Relaxed point defects in AlN (P63mc)

Each is one defect in a periodic cell, named by the atoms that it adds and removes. Nearby atoms may have rearranged, and its site needn't be the most stable one. Unless it was free, the lattice is the bulk crystal's, which may come from another functional.

One Al vacancy (Al47N48, net moment 3 μB), relaxed in r2SCAN:
95
Lattice="0 0 9.9577 9.3209 5.3814 0 -9.3209 5.3814 0" pbc="T T T"
Al -3.124 1.822 0.018
Al 3.124 1.822 0.018
Al -1.587 4.485 0.018
Al 1.587 4.485 0.018
Al -3.107 7.175 0.001
Al 3.107 7.175 0.001
Al -1.537 9.837 0.018
Al 1.537 9.837 0.018
N -3.118 1.8 1.904
N 3.118 1.8 1.904
N -4.663 4.486 1.898
N -1.564 4.491 1.904
N 1.564 4.491 1.904
N 4.663 4.486 1.898
N -3.107 7.175 1.9
N 0 7.172 1.898
N 3.107 7.175 1.9
N -1.554 9.853 1.904
N 1.554 9.853 1.904
N 0 1.794 2.067
Al -3.112 3.59 2.496
Al 0 3.607 2.468
Al 3.112 3.59 2.496
Al -7.75 6.268 2.468
Al -4.655 6.277 2.492
Al -1.555 6.283 2.492
Al 1.555 6.283 2.492
Al 4.655 6.277 2.492
Al 7.75 6.268 2.468
Al -3.111 8.965 2.492
Al 0 8.964 2.496
Al 3.111 8.965 2.492
N -6.211 3.585 4.388
N -3.111 3.59 4.388
N 0 3.6 4.382
N 3.111 3.59 4.388
N 6.211 3.585 4.388
N -7.757 6.272 4.382
N -4.657 6.277 4.388
N -1.554 6.282 4.388
N 1.554 6.282 4.388
N 4.657 6.277 4.388
N 7.757 6.272 4.382
N 0 8.964 4.388
Al 0 1.794 4.938
Al -3.111 1.795 4.971
Al 3.111 1.795 4.971
Al -4.662 4.486 4.982
Al -1.557 4.487 4.971
Al 1.557 4.487 4.971
Al 4.662 4.486 4.982
Al -3.107 7.175 4.982
Al 0 7.173 4.982
Al 3.107 7.175 4.982
Al -1.554 9.862 4.971
Al 1.554 9.862 4.971
N -3.108 1.8 6.866
N 0 1.794 6.853
N 3.108 1.8 6.866
N -4.665 4.487 6.881
N -1.559 4.483 6.866
N 1.559 4.483 6.866
N 4.665 4.487 6.881
N -3.107 7.175 6.879
N 0 7.169 6.881
N 3.107 7.175 6.879
N -1.549 9.862 6.866
N 1.549 9.862 6.866
Al -1.542 0.904 7.439
Al 1.542 0.904 7.439
Al 0 3.574 7.439
Al -3.109 3.589 7.463
Al 3.109 3.589 7.463
Al -4.666 6.283 7.467
Al -1.555 6.272 7.467
Al 1.555 6.272 7.467
Al 4.666 6.283 7.467
Al -3.1 8.971 7.467
Al 0 8.967 7.463
Al 3.1 8.971 7.467
N 0 3.775 9.308
N -7.605 6.184 9.308
N 7.605 6.184 9.308
N -3.122 3.596 9.366
N 3.122 3.596 9.366
N -4.657 6.285 9.367
N -1.561 6.278 9.367
N 1.561 6.278 9.367
N 4.657 6.285 9.367
N -3.103 8.963 9.367
N 0 8.952 9.366
N 3.103 8.963 9.367
Al -4.675 4.493 9.955
Al 4.675 4.493 9.955
Al 0 7.158 9.955
